Relaxed structures from a DFT study of interstitial N at the intrinsic stacking fault on (111) in Au (Fm-3m)

They can include metastable forms, forms that only their symmetry keeps from distorting, and reference structures, such as a clean host or a free molecule. Many lattices were held, and may come from another functional. Learned potentials proposed many of the starting structures, and made any amorphous part.

A periodic cell with the fault and a point defect at one site (132 Au and 1 N atoms), relaxed in r2SCAN:
133
Lattice="8.7537 -5.054 0 0 10.108 0 0 0 26.2549" pbc="T T T"
Au 5.836 -3.369 2.36
Au 8.752 -3.368 2.362
Au 4.378 -0.844 2.362
Au 7.294 -0.841 2.364
Au 2.918 1.685 2.367
Au 5.838 1.686 2.362
Au 1.458 4.214 2.362
Au 4.379 4.214 2.362
Au 7.296 4.213 2.364
Au 0 6.739 2.36
Au 2.918 6.738 2.364
Au 1.459 9.264 2.362
Au 7.296 -4.21 4.735
Au 2.918 -1.685 4.737
Au 5.835 -1.683 4.735
Au 1.459 0.843 4.733
Au 4.378 0.843 4.733
Au 7.294 0.844 4.735
Au -0.001 3.371 4.737
Au 2.918 3.37 4.733
Au 5.837 3.371 4.737
Au 1.459 5.896 4.735
Au 4.377 5.896 4.735
Au 0.002 8.425 4.735
Au 7.29 -2.524 7.111
Au 2.918 -0.005 7.103
Au 5.839 -0.001 7.11
Au 8.75 0.004 7.111
Au 1.455 2.53 7.103
Au 4.382 2.53 7.103
Au 7.301 2.53 7.111
Au 2.918 5.058 7.11
Au 5.841 5.058 7.111
Au 8.751 5.053 7.11
Au 1.458 7.576 7.111
Au 4.378 7.576 7.111
Au 2.918 1.685 9.448
Au 5.836 -3.369 9.493
Au 8.741 -3.365 9.472
Au 4.38 -0.855 9.472
Au 7.298 -0.843 9.496
Au 5.849 1.689 9.472
Au 1.45 4.221 9.472
Au 4.387 4.221 9.472
Au 7.292 4.211 9.496
Au 0 6.739 9.493
Au 2.918 6.742 9.496
Au 1.456 9.253 9.472
Au 1.434 0.828 11.804
Au 4.403 0.828 11.804
Au 2.918 3.4 11.804
Au 2.918 -1.667 11.89
Au 5.852 -1.688 11.881
Au 7.307 0.831 11.881
Au 0.015 3.362 11.89
Au 5.822 3.362 11.89
Au 8.738 3.366 11.881
Au 1.464 5.913 11.881
Au 4.373 5.913 11.881
Au 7.283 5.885 11.881
Au 2.918 1.685 14.014
Au 5.836 -3.369 14.285
Au 8.733 -3.383 14.279
Au 4.4 -0.852 14.279
Au 7.32 -0.856 14.3
Au 5.857 1.671 14.279
Au 1.461 4.238 14.279
Au 4.375 4.238 14.279
Au 7.271 4.198 14.3
Au 0 6.739 14.285
Au 2.918 6.768 14.3
Au 1.436 9.256 14.279
N 2.918 1.685 16.081
Au 5.911 -1.732 16.714
Au 2.918 -1.646 16.718
Au 7.374 0.802 16.714
Au 8.679 3.322 16.714
Au 0.033 3.351 16.718
Au 5.803 3.351 16.718
Au 7.216 5.856 16.714
Au 1.455 5.986 16.714
Au 4.381 5.986 16.714
Au 1.234 0.713 16.788
Au 4.603 0.713 16.788
Au 2.918 3.631 16.788
Au 4.388 -2.498 19.116
Au 7.315 -2.55 19.116
Au 2.918 0.001 19.122
Au 1.459 2.528 19.122
Au 4.377 2.528 19.122
Au 7.275 2.504 19.116
Au 0.03 5.049 19.116
Au 5.806 5.049 19.116
Au 1.449 7.61 19.116
Au 5.89 -0.031 19.163
Au 8.7 5.023 19.163
Au 2.918 5.117 19.163
Au 5.836 -3.369 21.489
Au 7.311 -0.851 21.507
Au 1.455 -0.84 21.503
Au 4.382 -0.84 21.503
Au -0.001 1.681 21.503
Au 2.918 1.685 21.483
Au 5.837 1.681 21.503
Au 1.463 4.215 21.503
Au 4.374 4.215 21.503
Au 7.279 4.203 21.507
Au 0 6.739 21.489
Au 2.918 6.758 21.507
Au 7.294 -4.209 23.871
Au 2.918 -1.682 23.873
Au 5.835 -1.686 23.871
Au 1.462 0.845 23.871
Au 4.374 0.845 23.871
Au 7.296 0.845 23.871
Au 0.002 3.369 23.873
Au 2.918 3.366 23.871
Au 5.834 3.369 23.873
Au 1.457 5.897 23.871
Au 4.379 5.897 23.871
Au 0.002 8.422 23.871
Au 4.376 -2.525 26.243
Au 7.297 -2.526 26.243
Au -0.001 0 26.242
Au 2.918 0.003 26.248
Au 5.837 0 26.242
Au 1.461 2.527 26.248
Au 4.375 2.527 26.248
Au 7.293 2.528 26.243
Au 0.001 5.053 26.243
Au 2.918 5.056 26.242
Au 5.836 5.053 26.243
Au 1.461 7.583 26.243

A periodic cell with the fault and a point defect at one site (132 Au and 1 N atoms), relaxed in r2SCAN:
133
Lattice="8.7537 -5.054 0 0 10.108 0 0 0 26.2549" pbc="T T T"
Au 5.835 -3.369 2.356
Au 1.459 -0.843 2.352
Au 4.376 -0.842 2.356
Au 7.295 -0.843 2.356
Au 0 1.685 2.352
Au 2.919 1.685 2.356
Au 5.836 1.685 2.356
Au 1.459 4.211 2.356
Au 4.378 4.212 2.356
Au 7.294 4.211 2.352
Au 0 6.737 2.356
Au 2.917 6.739 2.356
Au 7.295 -4.212 4.725
Au 2.92 -1.686 4.733
Au 5.834 -1.683 4.734
Au 1.459 0.842 4.725
Au 4.379 0.842 4.734
Au 7.294 0.84 4.734
Au 0 3.371 4.733
Au 2.919 3.371 4.734
Au 5.834 3.368 4.733
Au 1.46 5.894 4.734
Au 4.375 5.896 4.734
Au 0 8.423 4.725
Au 4.376 -2.527 7.116
Au 7.294 -2.528 7.102
Au 0 0 7.104
Au 2.918 0.001 7.102
Au 5.836 0 7.117
Au 1.46 2.526 7.102
Au 4.377 2.527 7.116
Au 7.296 2.526 7.102
Au 0 5.053 7.116
Au 2.918 5.054 7.117
Au 5.836 5.055 7.102
Au 1.458 7.58 7.102
Au 5.808 -3.354 9.475
Au 7.289 -0.859 9.49
Au 1.458 -0.842 9.479
Au 4.365 -0.829 9.49
Au 0 1.683 9.479
Au 2.946 1.7 9.475
Au 5.853 1.687 9.49
Au 1.465 4.194 9.49
Au 4.388 4.225 9.49
Au 7.296 4.212 9.479
Au 0 6.706 9.475
Au 2.9 6.741 9.49
Au 7.164 -4.136 11.8
Au 1.59 0.918 11.8
Au 0 8.272 11.8
Au 2.903 -1.676 11.886
Au 5.801 -1.657 11.895
Au 7.288 0.797 11.895
Au 4.419 0.858 11.895
Au 0 3.352 11.886
Au 2.953 3.397 11.895
Au 5.851 3.378 11.886
Au 1.466 5.851 11.895
Au 4.335 5.912 11.895
N 0 0 13.106
Au 5.851 -3.378 14.326
Au 4.419 -0.859 14.317
Au 7.288 -0.798 14.317
Au 2.903 1.676 14.326
Au 5.801 1.656 14.317
Au 4.335 4.195 14.317
Au 1.466 4.256 14.317
Au 2.953 6.71 14.317
Au 0 6.756 14.326
Au 1.59 -0.918 14.412
Au 0 1.836 14.412
Au 7.164 4.136 14.412
Au 7.296 -4.213 16.733
Au 2.946 -1.701 16.737
Au 5.853 -1.688 16.722
Au 1.458 0.841 16.733
Au 4.365 0.828 16.722
Au 7.289 0.859 16.722
Au 0 3.401 16.737
Au 2.9 3.366 16.722
Au 5.808 3.353 16.737
Au 1.465 5.913 16.722
Au 4.388 5.882 16.722
Au 0 8.425 16.733
Au 4.377 -2.528 19.096
Au 7.296 -2.527 19.11
Au 0 0 19.108
Au 2.918 -0.001 19.11
Au 5.836 0 19.095
Au 1.458 2.527 19.11
Au 4.376 2.526 19.096
Au 7.294 2.527 19.11
Au 0 5.054 19.096
Au 2.918 5.054 19.095
Au 5.836 5.053 19.11
Au 1.46 7.581 19.11
Au 5.834 -3.368 21.479
Au 1.459 -0.843 21.487
Au 4.379 -0.843 21.478
Au 7.294 -0.841 21.478
Au 0 1.684 21.487
Au 2.92 1.686 21.479
Au 5.834 1.683 21.478
Au 1.46 4.213 21.478
Au 4.375 4.211 21.478
Au 7.295 4.211 21.487
Au 0 6.736 21.479
Au 2.919 6.737 21.478
Au 7.294 -4.212 23.86
Au 2.919 -1.686 23.856
Au 5.836 -1.686 23.856
Au 1.459 0.842 23.86
Au 4.376 0.842 23.856
Au 7.295 0.843 23.856
Au 0 3.37 23.856
Au 2.917 3.368 23.856
Au 5.835 3.368 23.856
Au 1.459 5.897 23.856
Au 4.378 5.896 23.856
Au 0 8.423 23.86
Au 4.377 -2.527 26.233
Au 7.294 -2.526 26.233
Au 0 0 26.233
Au 2.919 0 26.233
Au 5.836 0 26.233
Au 1.46 2.528 26.233
Au 4.377 2.527 26.233
Au 7.294 2.526 26.233
Au 0 5.054 26.233
Au 2.918 5.054 26.233
Au 5.835 5.054 26.233
Au 1.46 7.58 26.233

A periodic cell with the fault and a point defect at one site (132 Au and 1 N atoms), relaxed in r2SCAN:
133
Lattice="8.7537 -5.054 0 0 10.108 0 0 0 26.2549" pbc="T T T"
Au 0 1.685 2.35
Au 2.919 1.685 2.35
Au 1.459 9.264 2.35
Au 4.38 -0.844 2.35
Au 7.296 -0.84 2.354
Au 5.838 1.683 2.354
Au 8.752 1.684 2.354
Au 1.459 4.214 2.35
Au 4.377 4.214 2.354
Au 7.293 4.21 2.35
Au 2.921 6.738 2.354
Au 5.835 6.737 2.354
Au 7.29 -4.209 4.723
Au 5.83 -1.681 4.728
Au 8.749 -1.682 4.723
Au 1.459 0.842 4.716
Au 4.382 0.845 4.723
Au 7.295 0.842 4.74
Au 2.923 3.372 4.723
Au 5.843 3.373 4.728
Au 1.459 5.889 4.728
Au 4.377 5.896 4.74
Au 0.001 8.417 4.723
Au 2.918 8.417 4.723
Au 4.374 -2.525 7.109
Au 7.288 -2.523 7.095
Au 2.922 -0.003 7.079
Au 5.832 0.001 7.109
Au 1.459 2.531 7.079
Au 4.384 2.531 7.095
Au 7.299 2.529 7.109
Au 0.001 5.049 7.109
Au 2.918 5.049 7.109
Au 5.84 5.055 7.109
Au 8.75 5.051 7.079
Au 1.459 7.573 7.095
Au 8.738 -3.36 9.438
Au 2.935 1.694 9.438
Au 1.459 9.246 9.438
Au 5.826 -3.359 9.481
Au 4.366 -0.836 9.484
Au 7.281 -0.839 9.481
Au 5.847 1.695 9.481
Au 1.459 4.198 9.484
Au 4.392 4.215 9.481
Au 7.307 4.218 9.484
Au 0.005 6.724 9.481
Au 2.914 6.724 9.481
Au 1.459 0.842 11.697
Au 5.825 -1.679 11.884
Au 8.743 -1.662 11.855
Au 4.403 0.84 11.855
Au 7.295 0.842 11.88
Au 8.74 3.347 11.855
Au 2.93 3.392 11.855
Au 5.847 3.375 11.884
Au 1.459 5.883 11.884
Au 4.377 5.896 11.88
Au 7.269 5.894 11.855
Au 2.933 8.401 11.855
N 1.459 0.842 13.821
Au 5.722 -3.299 14.329
Au 8.462 -3.201 14.292
Au 4.326 -0.813 14.313
Au 7.177 -0.779 14.329
Au 5.951 1.755 14.329
Au 3.21 1.853 14.292
Au 1.459 4.152 14.313
Au 7.347 4.241 14.313
Au 4.496 4.275 14.329
Au 0.005 6.604 14.329
Au 2.914 6.604 14.329
Au 1.459 8.928 14.292
Au 2.92 -1.675 16.732
Au 5.83 -1.681 16.741
Au 4.369 0.836 16.732
Au 0.01 3.365 16.732
Au 2.909 3.365 16.732
Au 5.842 3.373 16.741
Au 8.753 3.379 16.732
Au 1.459 5.889 16.741
Au 7.303 5.889 16.732
Au 1.459 0.842 16.791
Au 7.295 0.842 16.755
Au 4.377 5.896 16.755
Au 7.295 -2.527 19.104
Au 2.926 -0.005 19.129
Au 5.838 0 19.113
Au 1.459 2.536 19.129
Au 4.377 2.527 19.104
Au 7.294 2.525 19.113
Au 8.746 5.049 19.129
Au 0 5.055 19.113
Au 2.919 5.055 19.113
Au 5.835 5.054 19.113
Au 1.459 7.58 19.104
Au 4.378 7.579 19.113
Au 5.84 -3.371 21.484
Au 1.459 -0.842 21.491
Au 4.379 -0.844 21.487
Au 7.298 -0.845 21.484
Au 0.001 1.684 21.491
Au 2.918 1.684 21.491
Au 5.833 1.683 21.484
Au 1.459 4.213 21.487
Au 4.375 4.209 21.484
Au 7.294 4.21 21.487
Au 0.001 6.742 21.484
Au 2.917 6.742 21.484
Au 7.294 -4.211 23.861
Au 5.837 -1.685 23.856
Au 1.459 0.842 23.868
Au 4.378 0.843 23.861
Au 7.295 0.842 23.854
Au -0.001 3.37 23.861
Au 2.919 3.37 23.861
Au 5.836 3.369 23.856
Au 1.459 5.897 23.856
Au 4.377 5.896 23.854
Au 0 8.422 23.861
Au 2.918 8.422 23.861
Au 4.377 -2.528 26.232
Au 7.292 -2.526 26.236
Au 2.919 -0.001 26.236
Au 5.837 0 26.232
Au 1.459 2.528 26.236
Au 4.38 2.528 26.236
Au 7.296 2.526 26.232
Au 0 5.054 26.232
Au 2.919 5.054 26.232
Au 5.836 5.054 26.232
Au 1.459 7.577 26.236
Au -0.001 10.107 26.236

A periodic cell with the fault and a point defect at one site (132 Au and 1 N atoms), relaxed in r2SCAN:
133
Lattice="8.7537 -5.054 0 0 10.108 0 0 0 26.2549" pbc="T T T"
Au 4.387 -2.531 -0.001
Au 7.296 -2.52 0.003
Au 0.001 0.001 0.011
Au 2.924 -0.003 0.003
Au 1.459 2.534 0.003
Au 4.369 2.523 -0.001
Au 7.29 2.525 0.003
Au 0.001 5.065 -0.001
Au 5.831 5.051 0.003
Au 1.465 7.579 0.003
Au 5.838 -3.369 2.375
Au 1.462 -0.843 2.377
Au 4.379 -0.841 2.371
Au 7.295 -0.84 2.371
Au 0.001 1.688 2.377
Au 2.918 1.685 2.375
Au 5.836 1.684 2.371
Au 1.461 4.214 2.371
Au 4.376 4.213 2.371
Au 7.294 4.211 2.377
Au 0.001 6.741 2.375
Au 2.919 6.738 2.371
Au 7.297 -4.212 4.747
Au 2.922 -1.686 4.745
Au 5.838 -1.684 4.745
Au 1.459 0.842 4.747
Au 4.377 0.842 4.745
Au 7.295 0.844 4.745
Au 0.001 3.374 4.745
Au 2.918 3.37 4.745
Au 5.833 3.368 4.745
Au 1.46 5.898 4.745
Au 4.379 5.896 4.745
Au 0.001 8.426 4.747
Au 4.38 -2.527 7.121
Au 7.296 -2.526 7.118
Au 0.001 0.001 7.12
Au 2.918 0 7.118
Au 5.837 0.001 7.118
Au 1.459 2.528 7.118
Au 4.376 2.527 7.121
Au 7.295 2.529 7.118
Au 0.001 5.057 7.121
Au 2.919 5.055 7.118
Au 5.837 5.054 7.118
Au 1.46 7.583 7.118
Au 5.844 -3.373 9.493
Au 1.458 -0.84 9.497
Au 4.376 -0.842 9.486
Au 7.297 -0.843 9.486
Au 0.001 1.683 9.497
Au 2.911 1.681 9.493
Au 5.837 1.687 9.486
Au 1.458 4.211 9.486
Au 4.38 4.212 9.486
Au 7.298 4.214 9.497
Au 0.001 6.748 9.493
Au 2.918 6.741 9.486
Au 7.297 -4.212 11.889
Au 2.927 -1.689 11.873
Au 5.836 -1.68 11.864
Au 1.458 0.842 11.889
Au 4.381 0.841 11.864
Au 7.292 0.841 11.864
Au 0.001 3.38 11.873
Au 2.919 3.374 11.864
Au 5.828 3.365 11.873
Au 1.463 5.895 11.864
Au 4.374 5.895 11.864
Au 0.001 8.426 11.889
Au 5.78 -3.336 14.236
Au 2.975 1.718 14.236
Au 0.001 6.674 14.236
Au 7.286 -0.87 14.276
Au 1.459 -0.841 14.271
Au 4.358 -0.819 14.276
Au 0.001 1.685 14.271
Au 5.866 1.691 14.276
Au 1.469 4.184 14.276
Au 4.397 4.235 14.276
Au 7.296 4.213 14.271
Au 2.889 6.745 14.276
Au 7.068 -4.08 16.613
Au 1.687 0.974 16.613
Au 0.001 8.162 16.613
Au 2.885 -1.665 16.688
Au 5.76 -1.635 16.69
Au 7.292 0.752 16.69
Au 4.458 0.885 16.69
Au 0.001 3.331 16.688
Au 2.995 3.419 16.69
Au 5.87 3.389 16.688
Au 1.464 5.806 16.69
Au 4.297 5.939 16.69
N 0.001 0.001 17.317
Au 4.353 -2.512 19.098
Au 7.277 -2.521 19.114
Au 2.933 0.014 19.114
Au 5.837 0.001 19.108
Au 1.478 2.533 19.114
Au 4.403 2.542 19.098
Au 7.3 2.509 19.114
Au 0.001 5.026 19.098
Au 2.919 5.055 19.108
Au 5.823 5.068 19.114
Au 1.455 7.563 19.114
Au 0.001 0.001 19.392
Au 5.84 -3.371 21.49
Au 4.387 -0.847 21.491
Au 7.296 -0.831 21.491
Au 2.915 1.683 21.49
Au 5.827 1.68 21.491
Au 1.46 4.223 21.491
Au 4.368 4.207 21.491
Au 0.001 6.744 21.49
Au 2.928 6.734 21.491
Au 1.494 -0.861 21.576
Au 0.001 1.725 21.576
Au 7.261 4.193 21.576
Au 7.288 -4.207 23.908
Au 2.937 -1.695 23.893
Au 5.843 -1.685 23.869
Au 1.467 0.847 23.908
Au 4.374 0.838 23.869
Au 7.293 0.849 23.869
Au 0.001 3.392 23.893
Au 2.912 3.369 23.869
Au 5.818 3.359 23.893
Au 1.462 5.903 23.869
Au 4.381 5.892 23.869
Au 0.001 8.416 23.908
Au 5.837 0.001 26.244
Au 2.919 5.055 26.244

A periodic cell with the fault and a point defect at one site (132 Au and 1 N atoms), relaxed in r2SCAN:
133
Lattice="8.7537 -5.054 0 0 10.108 0 0 0 26.2549" pbc="T T T"
N 2.917 1.683 0.594
Au 8.739 -3.359 2.389
Au 4.374 -0.862 2.389
Au 7.273 -0.832 2.373
Au 5.85 1.694 2.389
Au 1.441 4.217 2.389
Au 4.393 4.217 2.389
Au 7.315 4.222 2.373
Au -0.001 6.737 2.384
Au 2.917 6.713 2.373
Au 5.835 6.737 2.384
Au 1.461 9.246 2.389
Au 2.917 1.683 2.667
Au 2.917 -1.683 4.765
Au 5.844 -1.692 4.768
Au 1.424 0.821 4.849
Au 4.41 0.821 4.849
Au 7.303 0.836 4.768
Au 0.002 3.366 4.765
Au 2.917 3.407 4.849
Au 5.833 3.366 4.765
Au 8.744 3.362 4.768
Au 1.458 5.905 4.768
Au 4.376 5.905 4.768
Au 7.285 5.89 4.768
Au 4.379 -2.524 7.146
Au 7.297 -2.533 7.146
Au 7.291 2.521 7.146
Au 0.005 5.052 7.146
Au 5.83 5.052 7.146
Au 1.456 7.584 7.146
Au 2.917 -0.01 7.181
Au 5.852 -0.011 7.167
Au 1.451 2.53 7.181
Au 4.384 2.53 7.181
Au 8.737 5.043 7.167
Au 2.917 5.071 7.167
Au 8.748 -3.374 9.533
Au 4.381 -0.847 9.533
Au 7.301 -0.848 9.527
Au 2.917 1.683 9.538
Au 5.84 1.68 9.533
Au 1.458 4.216 9.533
Au 4.376 4.216 9.533
Au 7.287 4.206 9.527
Au -0.001 6.737 9.521
Au 2.917 6.745 9.527
Au 5.835 6.737 9.521
Au 1.454 9.261 9.533
Au 5.836 -1.687 11.911
Au 8.752 -1.686 11.913
Au 1.458 0.84 11.915
Au 4.377 0.84 11.915
Au 7.295 0.84 11.911
Au 2.917 3.369 11.915
Au 5.836 3.368 11.913
Au 8.752 3.367 11.911
Au 1.458 5.896 11.911
Au 4.377 5.896 11.911
Au 7.293 5.894 11.911
Au 2.917 8.42 11.913
Au 8.752 -3.371 14.306
Au 4.378 -0.845 14.306
Au 7.295 -0.844 14.306
Au 2.917 1.683 14.305
Au 5.837 1.683 14.306
Au 1.458 4.212 14.306
Au 4.377 4.212 14.306
Au 7.293 4.21 14.306
Au -0.001 6.737 14.31
Au 2.917 6.738 14.306
Au 5.835 6.737 14.31
Au 1.457 9.263 14.306
Au 5.835 -1.685 16.69
Au 8.753 -1.686 16.691
Au 1.46 0.842 16.687
Au 4.375 0.842 16.687
Au 7.293 0.84 16.69
Au 2.917 3.366 16.687
Au 5.836 3.368 16.691
Au 1.46 5.894 16.69
Au 4.375 5.894 16.69
Au 7.296 5.894 16.69
Au 0 8.423 16.69
Au 2.917 8.421 16.691
Au 7.293 -2.53 19.061
Au 0.001 0 19.058
Au 2.917 0.001 19.061
Au 5.833 0 19.058
Au 1.46 2.524 19.061
Au 4.374 2.524 19.061
Au 7.296 2.524 19.061
Au 0 5.054 19.061
Au 2.917 5.05 19.058
Au 5.835 5.054 19.061
Au 1.457 7.579 19.061
Au 4.378 7.579 19.061
Au 8.751 -3.366 21.428
Au 4.373 -0.848 21.428
Au 7.278 -0.834 21.426
Au 2.917 1.683 21.446
Au 5.837 1.688 21.428
Au 1.453 4.209 21.428
Au 4.381 4.209 21.428
Au 7.311 4.22 21.426
Au -0.001 6.737 21.443
Au 2.917 6.718 21.426
Au 5.835 6.737 21.443
Au 1.462 9.26 21.428
Au 7.314 -4.189 23.817
Au 5.804 -1.681 23.817
Au 8.696 -1.653 23.768
Au 1.457 0.84 23.807
Au 4.378 0.84 23.807
Au 7.274 0.865 23.817
Au 2.917 3.369 23.807
Au 5.892 3.401 23.768
Au 1.447 5.865 23.817
Au 4.387 5.865 23.817
Au 0.03 8.427 23.817
Au 2.917 8.356 23.768
Au 2.917 -0.26 26.134
Au 1.235 2.655 26.134
Au 4.6 2.655 26.134
Au 7.218 -2.492 26.22
Au 0.026 0.014 26.22
Au 5.808 0.014 26.22
Au 8.684 0.046 26.22
Au 7.37 2.562 26.22
Au 2.917 5.021 26.22
Au 5.905 5.1 26.22
Au 1.452 7.495 26.22
Au 4.383 7.495 26.22

A periodic cell with the fault and a point defect at one site (132 Au and 1 N atoms), relaxed in r2SCAN:
133
Lattice="8.7537 -5.054 0 0 10.108 0 0 0 26.2549" pbc="T T T"
Au 2.918 -0.132 0.095
Au 1.344 2.593 0.095
Au 4.492 2.593 0.095
Au 5.836 -3.369 2.396
Au 8.733 -3.374 2.415
Au 4.391 -0.858 2.415
Au 7.289 -0.839 2.388
Au 2.918 1.685 2.393
Au 5.857 1.68 2.415
Au 1.453 4.232 2.415
Au 4.383 4.232 2.415
Au 7.301 4.215 2.388
Au 0 6.739 2.396
Au 2.918 6.732 2.388
Au 1.444 9.25 2.415
Au 5.84 -1.687 4.776
Au 8.75 -1.683 4.776
Au 1.459 0.843 4.773
Au 4.377 0.843 4.773
Au 7.299 0.84 4.776
Au 2.918 3.369 4.773
Au 5.839 3.371 4.776
Au 8.75 3.367 4.776
Au 1.459 5.901 4.776
Au 4.377 5.901 4.776
Au 7.291 5.894 4.776
Au 2.918 8.42 4.776
Au 4.377 -2.526 7.148
Au 7.295 -2.527 7.148
Au 0.001 0.001 7.147
Au 2.918 0.001 7.148
Au 5.835 0.001 7.147
Au 1.459 2.527 7.148
Au 4.377 2.527 7.148
Au 7.295 2.527 7.148
Au 0.001 5.054 7.148
Au 2.918 5.053 7.147
Au 5.835 5.054 7.148
Au 1.459 7.582 7.148
Au 5.836 -3.369 9.522
Au 1.458 -0.843 9.522
Au 4.378 -0.843 9.522
Au 7.295 -0.842 9.518
Au -0.001 1.685 9.522
Au 2.918 1.685 9.519
Au 5.837 1.685 9.522
Au 1.459 4.213 9.522
Au 4.377 4.213 9.522
Au 7.294 4.212 9.518
Au 0 6.739 9.522
Au 2.918 6.74 9.518
Au 7.296 -4.212 11.903
Au 5.836 -1.683 11.903
Au 8.752 -1.684 11.905
Au 1.46 0.843 11.905
Au 4.376 0.843 11.905
Au 7.294 0.842 11.903
Au 2.918 3.368 11.905
Au 5.837 3.37 11.905
Au 1.46 5.896 11.903
Au 4.376 5.896 11.903
Au 0 8.425 11.903
Au 2.918 8.422 11.905
Au 5.836 -3.369 14.299
Au 8.752 -3.369 14.301
Au 4.377 -0.843 14.301
Au 7.295 -0.842 14.302
Au 2.918 1.685 14.299
Au 5.837 1.685 14.301
Au 1.458 4.213 14.301
Au 4.378 4.213 14.301
Au 7.295 4.212 14.302
Au 0 6.739 14.299
Au 2.918 6.739 14.302
Au 1.458 9.265 14.301
Au 7.295 -4.211 16.683
Au 2.918 -1.683 16.685
Au 5.836 -1.684 16.683
Au 1.46 0.843 16.684
Au 4.376 0.843 16.684
Au 7.295 0.843 16.683
Au 0.001 3.369 16.685
Au 2.918 3.368 16.684
Au 5.834 3.369 16.685
Au 1.459 5.896 16.683
Au 4.377 5.896 16.683
Au 0 8.424 16.683
Au 7.291 -2.525 19.054
Au 2.918 0.001 19.059
Au 5.839 -0.002 19.055
Au 8.75 0.002 19.054
Au 1.459 2.527 19.059
Au 4.376 2.527 19.059
Au 7.298 2.529 19.054
Au 2.918 5.058 19.055
Au 5.84 5.056 19.054
Au 8.751 5.052 19.055
Au 1.459 7.577 19.054
Au 4.377 7.577 19.054
Au 5.836 -3.369 21.433
Au 8.734 -3.365 21.417
Au 4.383 -0.862 21.417
Au 7.302 -0.846 21.442
Au 2.918 1.685 21.442
Au 5.856 1.689 21.417
Au 1.445 4.227 21.417
Au 4.391 4.227 21.417
Au 7.288 4.208 21.442
Au 0 6.739 21.433
Au 2.918 6.747 21.442
Au 1.453 9.246 21.417
Au 1.34 0.774 23.741
Au 4.496 0.774 23.741
Au 2.918 3.507 23.741
Au 2.918 -1.671 23.84
Au 5.864 -1.708 23.835
Au 7.329 0.83 23.835
Au 8.725 3.346 23.835
Au 0.012 3.363 23.84
Au 5.824 3.363 23.84
Au 1.453 5.933 23.835
Au 4.383 5.933 23.835
Au 7.26 5.884 23.835
N 2.918 1.685 25.037
Au 7.263 -2.516 26.249
Au 0.009 0.006 26.247
Au 5.826 0.006 26.247
Au 8.728 0.022 26.249
Au 7.327 2.538 26.249
Au 2.918 5.043 26.247
Au 5.861 5.076 26.249
Au 1.452 7.548 26.249
Au 4.384 7.548 26.249
